Relaxed structures from a DFT study of CCHCHCCCHC adsorbed on Ir(211)

They can include metastable forms and reference structures, such as a clean host or a free molecule. Learned potentials proposed many of the starting structures, and made any amorphous part.

A slab (C7H3Ir72), relaxed in rev-vdW-DF2 with the first 36 atoms held:
82
Lattice="10.5678 0 0 -2.1136 10.3543 0 0 0 25" pbc="T T F"
Ir 9.511 0.863 6
Ir 7.397 2.589 6
Ir 5.284 4.314 6
Ir 3.17 6.04 6
Ir 1.057 7.766 6
Ir -1.057 9.492 6
Ir 3.523 0 6.788
Ir 1.409 1.726 6.788
Ir -0.705 3.451 6.788
Ir 7.75 5.177 6.788
Ir 5.636 6.903 6.788
Ir 3.523 8.629 6.788
Ir 5.988 0.863 7.575
Ir 3.875 2.589 7.575
Ir 1.761 4.314 7.575
Ir -0.352 6.04 7.575
Ir 8.102 7.766 7.575
Ir 5.988 9.492 7.575
Ir 0 0 8.363
Ir 8.454 1.726 8.363
Ir 6.341 3.451 8.363
Ir 4.227 5.177 8.363
Ir 2.114 6.903 8.363
Ir 0 8.629 8.363
Ir 2.466 0.863 9.151
Ir 0.352 2.589 9.151
Ir 8.806 4.314 9.151
Ir 6.693 6.04 9.151
Ir 4.579 7.766 9.151
Ir 2.466 9.492 9.151
Ir 7.045 0 9.938
Ir 4.932 1.726 9.938
Ir 2.818 3.451 9.938
Ir 0.705 5.177 9.938
Ir -1.409 6.903 9.938
Ir 7.045 8.629 9.938
Ir 9.496 0.849 10.717
Ir 7.387 2.573 10.713
Ir 5.272 4.291 10.705
Ir 3.16 6.025 10.703
Ir 1.036 7.757 10.707
Ir -1.077 9.479 10.709
Ir 1.397 1.71 11.464
Ir 9.849 3.429 11.461
Ir 7.731 5.152 11.466
Ir 5.596 6.882 11.483
Ir 3.505 8.621 11.455
Ir 1.391 10.332 11.475
Ir 5.996 0.87 12.253
Ir 3.875 2.6 12.277
Ir 1.778 4.319 12.264
Ir -0.339 6.037 12.271
Ir 8.107 7.779 12.255
Ir 5.98 9.511 12.259
Ir 6.338 3.441 13.117
Ir 4.256 5.145 13.082
Ir 2.088 6.887 13.09
Ir -0.043 8.649 13.114
Ir -0.002 0.017 13.162
Ir 8.461 1.737 13.158
Ir 2.428 0.848 13.776
Ir 0.336 2.583 13.783
Ir 8.781 4.31 13.783
Ir 6.691 6.044 13.793
Ir 4.601 7.747 13.877
Ir 2.436 9.507 13.869
Ir 0.677 5.159 14.542
Ir 9.092 6.845 14.504
Ir 7.001 8.573 14.5
Ir 4.91 10.352 14.515
Ir 4.888 1.656 14.597
Ir 2.797 3.443 14.694
C 2.742 7.74 14.819
C 2.015 5.745 15.927
C 4.092 2.581 16.03
C 2.623 7.023 16.025
C 2.554 4.542 16.388
H 3.176 7.328 16.922
C 4.039 3.009 17.371
C 3.201 4.097 17.566
H 4.66 2.565 18.152
H 3.083 4.606 18.526

A slab (C7H3Ir72), relaxed in rev-vdW-DF2 with the first 36 atoms held:
82
Lattice="10.5678 0 0 -2.1136 10.3543 0 0 0 25" pbc="T T F"
Ir 9.511 0.863 6
Ir 7.397 2.589 6
Ir 5.284 4.314 6
Ir 3.17 6.04 6
Ir 1.057 7.766 6
Ir -1.057 9.492 6
Ir 3.523 0 6.788
Ir 1.409 1.726 6.788
Ir -0.705 3.451 6.788
Ir 7.75 5.177 6.788
Ir 5.636 6.903 6.788
Ir 3.523 8.629 6.788
Ir 5.988 0.863 7.575
Ir 3.875 2.589 7.575
Ir 1.761 4.314 7.575
Ir -0.352 6.04 7.575
Ir 8.102 7.766 7.575
Ir 5.988 9.492 7.575
Ir 0 0 8.363
Ir 8.454 1.726 8.363
Ir 6.341 3.451 8.363
Ir 4.227 5.177 8.363
Ir 2.114 6.903 8.363
Ir 0 8.629 8.363
Ir 2.466 0.863 9.151
Ir 0.352 2.589 9.151
Ir 8.806 4.314 9.151
Ir 6.693 6.04 9.151
Ir 4.579 7.766 9.151
Ir 2.466 9.492 9.151
Ir 7.045 0 9.938
Ir 4.932 1.726 9.938
Ir 2.818 3.451 9.938
Ir 0.705 5.177 9.938
Ir -1.409 6.903 9.938
Ir 7.045 8.629 9.938
Ir 9.503 0.837 10.724
Ir 7.388 2.568 10.703
Ir 5.272 4.313 10.723
Ir 3.159 6.021 10.716
Ir 1.04 7.748 10.712
Ir -1.069 9.477 10.724
Ir 3.488 8.612 11.437
Ir 1.411 1.717 11.463
Ir 9.86 3.418 11.451
Ir 7.731 5.166 11.467
Ir 5.611 6.889 11.474
Ir 1.387 10.343 11.48
Ir 3.885 2.595 12.24
Ir 5.977 0.877 12.283
Ir 1.793 4.3 12.269
Ir -0.328 6.043 12.253
Ir 8.11 7.758 12.264
Ir 5.991 9.495 12.256
Ir 8.456 1.714 13.132
Ir 6.394 3.423 13.057
Ir 2.14 6.892 13.111
Ir 0.017 8.616 13.159
Ir 8.451 10.338 13.161
Ir 4.237 5.184 13.284
Ir 0.294 2.559 13.752
Ir 8.834 4.293 13.779
Ir 2.491 9.456 13.767
Ir 2.385 0.748 13.867
Ir 6.775 5.967 13.872
Ir 4.53 7.803 13.858
Ir 0.662 5.092 14.503
Ir -1.356 6.819 14.515
Ir 6.991 8.584 14.543
Ir 4.92 10.343 14.513
Ir 5.022 1.686 14.608
Ir 2.7 3.431 14.624
C 4.903 4.894 15.191
C 5.746 7.2 15.317
C 2.988 1.643 15.523
C 4.455 3.633 15.659
C 5.72 5.871 15.861
C 4.011 1.475 16.532
C 4.872 2.63 16.597
H 6.255 5.611 16.782
H 4.144 0.574 17.132
H 5.748 2.7 17.244

A slab (C7H3Ir72), relaxed in rev-vdW-DF2 with the first 36 atoms held:
82
Lattice="10.5678 0 0 -2.1136 10.3543 0 0 0 25" pbc="T T F"
Ir 9.511 0.863 6
Ir 7.397 2.589 6
Ir 5.284 4.314 6
Ir 3.17 6.04 6
Ir 1.057 7.766 6
Ir -1.057 9.492 6
Ir 3.523 0 6.788
Ir 1.409 1.726 6.788
Ir -0.705 3.451 6.788
Ir 7.75 5.177 6.788
Ir 5.636 6.903 6.788
Ir 3.523 8.629 6.788
Ir 5.988 0.863 7.575
Ir 3.875 2.589 7.575
Ir 1.761 4.314 7.575
Ir -0.352 6.04 7.575
Ir 8.102 7.766 7.575
Ir 5.988 9.492 7.575
Ir 0 0 8.363
Ir 8.454 1.726 8.363
Ir 6.341 3.451 8.363
Ir 4.227 5.177 8.363
Ir 2.114 6.903 8.363
Ir 0 8.629 8.363
Ir 2.466 0.863 9.151
Ir 0.352 2.589 9.151
Ir 8.806 4.314 9.151
Ir 6.693 6.04 9.151
Ir 4.579 7.766 9.151
Ir 2.466 9.492 9.151
Ir 7.045 0 9.938
Ir 4.932 1.726 9.938
Ir 2.818 3.451 9.938
Ir 0.705 5.177 9.938
Ir -1.409 6.903 9.938
Ir 7.045 8.629 9.938
Ir 9.498 0.847 10.721
Ir 7.385 2.578 10.715
Ir 5.28 4.298 10.693
Ir 3.162 6.026 10.705
Ir 1.034 7.763 10.712
Ir -1.071 9.48 10.714
Ir 1.406 1.699 11.488
Ir 9.846 3.43 11.45
Ir 7.734 5.154 11.46
Ir 5.608 6.893 11.47
Ir 3.501 8.621 11.461
Ir 1.393 10.328 11.509
Ir 3.9 2.593 12.244
Ir 1.756 4.31 12.242
Ir 5.976 0.856 12.258
Ir -0.34 6.041 12.275
Ir 8.114 7.774 12.256
Ir 5.982 9.504 12.258
Ir 6.325 3.435 13.144
Ir 4.278 5.154 13.057
Ir 2.09 6.871 13.107
Ir -0.041 8.656 13.137
Ir 0.005 0.021 13.163
Ir 8.44 1.726 13.164
Ir 0.272 2.584 13.764
Ir 8.781 4.296 13.781
Ir 6.695 6.035 13.784
Ir 2.428 0.852 13.895
Ir 4.603 7.732 13.881
Ir 2.463 9.422 13.916
Ir 2.808 3.521 14.52
Ir 9.09 6.839 14.508
Ir 7.007 8.56 14.502
Ir 4.917 10.343 14.52
Ir 4.92 1.658 14.577
Ir 0.663 5.155 14.558
C 2.77 7.607 14.867
C 3.18 1.839 15.595
C 2.09 5.54 15.96
C 2.72 6.806 16.044
C 2.366 4.219 16.352
H 3.293 7.098 16.933
C 2.852 1.984 16.988
C 2.433 3.252 17.386
H 2.947 1.15 17.688
H 2.183 3.486 18.425

A slab (C7H3Ir72), relaxed in rev-vdW-DF2 with the first 36 atoms held:
82
Lattice="10.5678 0 0 -2.1136 10.3543 0 0 0 25" pbc="T T F"
Ir 9.511 0.863 6
Ir 7.397 2.589 6
Ir 5.284 4.314 6
Ir 3.17 6.04 6
Ir 1.057 7.766 6
Ir -1.057 9.492 6
Ir 3.523 0 6.788
Ir 1.409 1.726 6.788
Ir -0.705 3.451 6.788
Ir 7.75 5.177 6.788
Ir 5.636 6.903 6.788
Ir 3.523 8.629 6.788
Ir 5.988 0.863 7.575
Ir 3.875 2.589 7.575
Ir 1.761 4.314 7.575
Ir -0.352 6.04 7.575
Ir 8.102 7.766 7.575
Ir 5.988 9.492 7.575
Ir 0 0 8.363
Ir 8.454 1.726 8.363
Ir 6.341 3.451 8.363
Ir 4.227 5.177 8.363
Ir 2.114 6.903 8.363
Ir 0 8.629 8.363
Ir 2.466 0.863 9.151
Ir 0.352 2.589 9.151
Ir 8.806 4.314 9.151
Ir 6.693 6.04 9.151
Ir 4.579 7.766 9.151
Ir 2.466 9.492 9.151
Ir 7.045 0 9.938
Ir 4.932 1.726 9.938
Ir 2.818 3.451 9.938
Ir 0.705 5.177 9.938
Ir -1.409 6.903 9.938
Ir 7.045 8.629 9.938
Ir 9.501 0.844 10.716
Ir 7.396 2.586 10.697
Ir 5.28 4.292 10.71
Ir 3.163 6.013 10.696
Ir 1.041 7.753 10.714
Ir -1.069 9.478 10.712
Ir 1.391 1.705 11.457
Ir 9.844 3.435 11.458
Ir 7.741 5.17 11.483
Ir 5.631 6.876 11.467
Ir 3.502 8.611 11.456
Ir 1.395 10.332 11.472
Ir 6.007 0.881 12.243
Ir 5.997 9.488 12.248
Ir 3.879 2.592 12.256
Ir 1.756 4.33 12.252
Ir -0.37 6.033 12.272
Ir 8.135 7.776 12.275
Ir 8.465 1.716 13.136
Ir 6.343 3.446 13.148
Ir 4.217 5.176 13.127
Ir 2.133 6.871 13.105
Ir -2.095 10.341 13.134
Ir -0.026 8.618 13.284
Ir 2.438 0.901 13.794
Ir 0.343 2.594 13.781
Ir 8.793 4.233 13.776
Ir 6.599 5.967 13.838
Ir 4.56 7.764 13.761
Ir 2.481 9.511 13.902
Ir 4.87 1.672 14.496
Ir 2.771 3.393 14.501
Ir 4.896 10.295 14.496
Ir 0.743 5.083 14.618
Ir 9.04 6.854 14.64
Ir 6.94 8.656 14.553
C 1.383 8.04 14.659
C 7.19 6.927 15.539
C 1.328 7.083 15.744
C 0.082 6.434 16.025
H 2.186 6.99 16.418
C -1.151 6.463 16.586
C 7.137 6.648 16.936
C 8.383 6.39 17.51
H 6.196 6.649 17.49
H 8.537 6.156 18.565

A slab (C7H3Ir72), relaxed in rev-vdW-DF2 with the first 36 atoms held:
82
Lattice="10.5678 0 0 -2.1136 10.3543 0 0 0 25" pbc="T T F"
Ir 9.511 0.863 6
Ir 7.397 2.589 6
Ir 5.284 4.314 6
Ir 3.17 6.04 6
Ir 1.057 7.766 6
Ir -1.057 9.492 6
Ir 3.523 0 6.788
Ir 1.409 1.726 6.788
Ir -0.705 3.451 6.788
Ir 7.75 5.177 6.788
Ir 5.636 6.903 6.788
Ir 3.523 8.629 6.788
Ir 5.988 0.863 7.575
Ir 3.875 2.589 7.575
Ir 1.761 4.314 7.575
Ir -0.352 6.04 7.575
Ir 8.102 7.766 7.575
Ir 5.988 9.492 7.575
Ir 0 0 8.363
Ir 8.454 1.726 8.363
Ir 6.341 3.451 8.363
Ir 4.227 5.177 8.363
Ir 2.114 6.903 8.363
Ir 0 8.629 8.363
Ir 2.466 0.863 9.151
Ir 0.352 2.589 9.151
Ir 8.806 4.314 9.151
Ir 6.693 6.04 9.151
Ir 4.579 7.766 9.151
Ir 2.466 9.492 9.151
Ir 7.045 0 9.938
Ir 4.932 1.726 9.938
Ir 2.818 3.451 9.938
Ir 0.705 5.177 9.938
Ir -1.409 6.903 9.938
Ir 7.045 8.629 9.938
Ir 9.499 0.849 10.709
Ir 7.375 2.575 10.729
Ir 5.269 4.292 10.719
Ir 3.152 6.027 10.705
Ir 1.05 7.761 10.709
Ir -1.072 9.47 10.715
Ir 1.393 1.706 11.461
Ir 9.825 3.447 11.492
Ir 7.736 5.136 11.488
Ir 5.62 6.875 11.452
Ir 3.504 8.608 11.456
Ir 1.394 10.334 11.457
Ir 1.763 4.295 12.248
Ir 8.109 7.747 12.24
Ir 5.982 0.873 12.278
Ir 3.882 2.591 12.263
Ir -0.338 6.045 12.253
Ir 5.997 9.507 12.252
Ir 0.004 0.009 13.149
Ir 8.461 1.711 13.1
Ir 4.227 5.198 13.087
Ir 2.112 6.898 13.123
Ir 0.012 8.631 13.15
Ir 6.344 3.471 13.272
Ir 2.44 0.823 13.767
Ir 0.352 2.538 13.758
Ir 6.657 6.088 13.777
Ir 4.581 7.758 13.773
Ir 2.45 9.459 13.775
Ir 8.792 4.273 14.007
Ir 7 8.586 14.499
Ir 4.89 10.244 14.503
Ir 4.924 1.545 14.617
Ir 2.747 3.484 14.584
Ir 0.794 5.126 14.564
Ir 9.116 6.976 14.558
C 6.485 3.371 15.313
C -0.844 5.379 15.612
C 7.779 3.746 15.67
C 4.101 3.124 15.763
C 5.425 3.005 16.217
C 9.304 5.015 16.926
C 8.25 4.131 16.95
H 5.653 2.753 17.259
H -0.81 5.469 17.808
H 7.748 3.827 17.873
